Relaxed structures: Fm-3m HfN(100) on P6/mmm ZrB2(0001)

5 cells of HfN(100) on 6 of ZrB2(0001), with [011] along [11-20]; the film is strained by +3.0% and −0.9% in the plane and −0.1% along its normal. The learned potential PET-MAD placed the film on the substrate, for up to three pairs of terminations. DFT then relaxed up to 6 Å on each side of the interface, with the rest of the substrate held and the rest of the film rigid, and the same atoms of each slab alone.

The interface (48 B, 30 Hf, 30 N and 24 Zr atoms), relaxed in r2SCAN+rVV10:
132
Lattice="3.1646 0 0 0 16.4436 0 0 0 40.32" pbc="T T F"
Zr 3.162 0.001 7.063
Zr 1.579 2.741 7.063
Zr 3.162 5.482 7.063
Zr 1.579 8.222 7.063
Zr 3.162 10.963 7.063
Zr 1.579 13.704 7.063
B 1.581 0.912 8.768
B 3.163 1.824 8.768
B 3.163 3.652 8.768
B 1.58 4.565 8.768
B 1.581 6.393 8.768
B 3.163 7.305 8.768
B 3.163 9.133 8.768
B 1.58 10.046 8.768
B 1.581 11.874 8.768
B 3.163 12.787 8.768
B 3.163 14.615 8.768
B 1.58 15.527 8.768
Zr 3.163 -0.001 10.577
Zr 1.581 2.74 10.577
Zr 3.163 5.48 10.577
Zr 1.581 8.221 10.577
Zr 3.163 10.961 10.577
Zr 1.581 13.702 10.577
B 1.582 0.913 12.333
B 0 1.827 12.333
B 0 3.654 12.333
B 1.582 4.568 12.333
B 1.582 6.395 12.333
B 0 7.308 12.333
B 0 9.135 12.333
B 1.582 10.049 12.333
B 1.582 11.876 12.333
B 0 12.79 12.333
B 0 14.617 12.333
B 1.582 15.53 12.333
Zr 0 0 14.106
Zr 1.582 2.741 14.106
Zr 0 5.481 14.106
Zr 1.582 8.222 14.106
Zr 0 10.962 14.106
Zr 1.582 13.703 14.106
B 1.582 0.91 15.88
B 0 1.818 15.879
B 0 3.648 15.867
B 1.582 4.565 15.858
B 1.582 6.396 15.869
B 0 7.309 15.87
B 0 9.134 15.87
B 1.582 10.047 15.869
B 1.582 11.879 15.858
B 0 12.796 15.867
B 0 14.625 15.88
B 1.582 15.534 15.88
Zr 1.582 2.738 17.617
Zr 0 5.469 17.605
Zr 0 10.975 17.604
Zr 1.582 13.706 17.619
Zr 0 0.001 17.688
Zr 1.582 8.222 17.651
B 1.583 6.386 19.315
B 1.583 10.058 19.313
B 1.583 0.961 19.44
B 0 1.867 19.383
B 0 3.659 19.392
B 1.583 4.598 19.377
B 0 7.274 19.406
B 0 9.169 19.407
B 1.583 11.844 19.375
B 0 12.784 19.396
B 0 14.579 19.385
B 1.583 15.486 19.439
Hf 1.583 3.168 21.342
Hf 1.583 13.252 21.35
Hf 1.584 6.5 21.655
Hf 1.584 9.922 21.652
Hf 1.583 16.433 21.788
N 0.001 4.96 22.002
N 0.001 11.464 22.003
N 0.001 1.58 22.077
N 0.002 8.211 22.074
N 0.001 14.839 22.08
N 1.584 3.282 24.14
Hf 0.001 4.89 24.114
N 1.584 6.551 24.125
Hf 0.001 8.211 24.143
N 1.584 9.872 24.125
Hf 0.001 11.531 24.115
N 1.584 13.14 24.14
N 1.584 16.433 24.134
Hf 0.001 1.66 24.173
Hf 0.001 14.762 24.174
N 0.001 1.641 26.446
N 0.001 4.923 26.413
Hf 1.584 6.564 26.436
N 0.001 8.211 26.432
Hf 1.584 9.858 26.436
N 0.001 11.498 26.414
N 0.001 14.781 26.447
Hf 1.584 16.433 26.431
Hf 1.584 3.282 26.451
Hf 1.584 13.139 26.451
Hf 0.001 1.633 28.68
N 1.583 3.278 28.68
Hf 0.001 4.922 28.68
N 1.583 6.566 28.68
Hf 0.001 8.211 28.68
N 1.583 9.855 28.68
Hf 0.001 11.5 28.68
N 1.583 13.144 28.68
Hf 0.001 14.788 28.68
N 1.583 16.433 28.68
N 0.005 1.633 30.949
Hf 1.586 3.277 30.923
N 0.005 4.921 30.949
Hf 1.586 6.565 30.923
N 0.005 8.21 30.949
Hf 1.586 9.854 30.923
N 0.005 11.499 30.949
Hf 1.586 13.143 30.923
N 0.005 14.787 30.949
Hf 1.586 16.431 30.923
Hf 0.006 1.633 33.075
Hf 0.006 4.921 33.075
Hf 0.006 8.21 33.075
Hf 0.006 11.499 33.075
Hf 0.006 14.787 33.075
N 1.59 3.276 33.263
N 1.59 6.565 33.263
N 1.59 9.854 33.263
N 1.59 13.143 33.263
N 1.59 16.431 33.263

The strained slab of Fm-3m HfN(100) alone (30 Hf and 30 N atoms), relaxed in r2SCAN+rVV10:
60
Lattice="3.1646 0 0 0 16.4436 0 0 0 25.6" pbc="T T F"
N 0.002 1.636 7.12
N 0.002 4.925 7.12
N 0.002 8.213 7.12
N 0.002 11.502 7.12
N 0.002 14.791 7.12
Hf 1.584 3.28 7.299
Hf 1.584 6.569 7.299
Hf 1.584 9.858 7.299
Hf 1.584 13.146 7.299
Hf 1.584 16.435 7.299
N 1.584 3.28 9.395
N 1.584 6.569 9.395
N 1.584 9.858 9.395
N 1.584 13.146 9.395
N 1.584 16.435 9.395
Hf 0.002 1.636 9.464
Hf 0.002 4.925 9.464
Hf 0.002 8.213 9.464
Hf 0.002 11.502 9.464
Hf 0.002 14.791 9.464
Hf 1.584 3.281 11.626
Hf 1.584 6.57 11.626
Hf 1.584 9.858 11.626
Hf 1.584 13.147 11.626
Hf 1.584 16.436 11.626
N 0.002 1.637 11.724
N 0.002 4.925 11.724
N 0.002 8.214 11.724
N 0.002 11.503 11.724
N 0.002 14.791 11.724
Hf 0.002 1.637 13.919
N 1.584 3.281 13.919
Hf 0.002 4.925 13.919
N 1.584 6.57 13.919
Hf 0.002 8.214 13.919
N 1.584 9.858 13.919
Hf 0.002 11.503 13.919
N 1.584 13.147 13.919
Hf 0.002 14.791 13.919
N 1.584 16.436 13.919
N 0.006 1.636 16.188
Hf 1.587 3.28 16.163
N 0.006 4.925 16.188
Hf 1.587 6.569 16.163
N 0.006 8.213 16.188
Hf 1.587 9.857 16.163
N 0.006 11.502 16.188
Hf 1.587 13.146 16.163
N 0.006 14.791 16.188
Hf 1.587 16.435 16.163
Hf 0.007 1.636 18.315
Hf 0.007 4.925 18.315
Hf 0.007 8.213 18.315
Hf 0.007 11.502 18.315
Hf 0.007 14.791 18.315
N 1.591 3.28 18.503
N 1.591 6.568 18.503
N 1.591 9.857 18.503
N 1.591 13.146 18.503
N 1.591 16.434 18.503

The interface (48 B, 30 Hf, 30 N and 24 Zr atoms), relaxed in r2SCAN+rVV10:
132
Lattice="3.1646 0 0 0 16.4436 0 0 0 40.32" pbc="T T F"
B 1.582 0.911 7.088
B 0.002 1.825 7.087
B 3.164 3.652 7.088
B 1.584 4.566 7.087
B 1.582 6.392 7.088
B 0.002 7.306 7.087
B 3.164 9.133 7.088
B 1.584 10.047 7.087
B 1.582 11.873 7.088
B 0.002 12.787 7.087
B 3.164 14.614 7.088
B 1.584 15.528 7.087
Zr 1.582 2.739 8.722
Zr 3.164 5.479 8.722
Zr 1.582 8.22 8.722
Zr 3.164 10.96 8.722
Zr 1.582 13.701 8.722
Zr 3.164 16.442 8.722
B 1.582 0.913 10.51
B 0 1.826 10.51
B 0 3.653 10.51
B 1.582 4.566 10.51
B 1.582 6.394 10.51
B 0 7.307 10.51
B 0 9.134 10.51
B 1.582 10.048 10.51
B 1.582 11.875 10.51
B 0 12.788 10.51
B 0 14.616 10.51
B 1.582 15.529 10.51
Zr 0 0 12.274
Zr 1.582 2.741 12.274
Zr 0 5.481 12.274
Zr 1.582 8.222 12.274
Zr 0 10.962 12.274
Zr 1.582 13.703 12.274
B 1.582 0.913 14.048
B 0 1.827 14.048
B 0 3.654 14.048
B 1.582 4.568 14.048
B 1.582 6.395 14.048
B 0 7.308 14.048
B 0 9.135 14.048
B 1.582 10.049 14.048
B 1.582 11.876 14.048
B 0 12.79 14.048
B 0 14.617 14.048
B 1.582 15.53 14.048
Zr 1.575 2.724 15.793
Zr 3.159 5.48 15.76
Zr 1.575 8.238 15.789
Zr 3.149 10.976 15.848
Zr 1.575 13.704 15.869
Zr 3.149 16.431 15.853
B 3.16 3.65 17.515
B 1.572 4.567 17.476
B 1.572 6.396 17.471
B 3.159 7.313 17.507
B 1.547 0.941 17.638
B 3.143 1.849 17.601
B 3.143 9.114 17.59
B 1.547 10.022 17.628
B 1.552 11.871 17.696
B 3.15 12.782 17.721
B 3.15 14.623 17.724
B 1.552 15.534 17.703
Zr 3.133 5.487 19.084
Zr 1.612 2.894 19.306
Zr 1.609 8.075 19.289
Zr 3.047 0.122 19.398
Zr 3.049 10.835 19.386
Zr 1.663 13.696 19.56
Hf 0.555 5.458 22.019
Hf 0.425 2.138 22.093
Hf 0.418 8.785 22.085
Hf 0.501 12.076 22.12
Hf 0.5 15.293 22.122
N 2.141 0.478 22.191
N 2.019 3.735 22.182
N 2.019 7.19 22.185
N 2.137 10.448 22.201
N 2.027 13.685 22.169
N 0.463 5.462 24.294
Hf 2.06 0.52 24.405
N 0.466 2.166 24.355
Hf 2.045 3.819 24.383
Hf 2.045 7.105 24.384
N 0.465 8.759 24.354
Hf 2.06 10.404 24.408
N 0.477 12.047 24.363
Hf 2.056 13.686 24.415
N 0.477 15.322 24.365
Hf 0.465 2.18 26.636
Hf 0.469 5.462 26.625
Hf 0.464 8.743 26.637
Hf 0.469 12.044 26.644
Hf 0.468 15.324 26.643
N 2.045 0.533 26.664
N 2.048 3.817 26.654
N 2.048 7.106 26.655
N 2.045 10.391 26.666
N 2.052 13.684 26.662
Hf 2.048 0.529 28.89
N 0.466 2.173 28.89
Hf 2.048 3.818 28.89
N 0.466 5.462 28.89
Hf 2.048 7.106 28.89
N 0.466 8.751 28.89
Hf 2.048 10.395 28.89
N 0.466 12.039 28.89
Hf 2.048 13.684 28.89
N 0.466 15.328 28.89
Hf 0.469 2.172 31.133
Hf 0.469 5.461 31.133
Hf 0.469 8.75 31.133
Hf 0.469 12.038 31.133
Hf 0.469 15.327 31.133
N 2.052 0.528 31.159
N 2.052 3.817 31.159
N 2.052 7.106 31.159
N 2.052 10.394 31.159
N 2.052 13.683 31.159
Hf 2.054 0.528 33.285
Hf 2.054 3.817 33.285
Hf 2.054 7.106 33.285
Hf 2.054 10.394 33.285
Hf 2.054 13.683 33.285
N 0.473 2.172 33.473
N 0.473 5.461 33.473
N 0.473 8.749 33.473
N 0.473 12.038 33.473
N 0.473 15.327 33.473
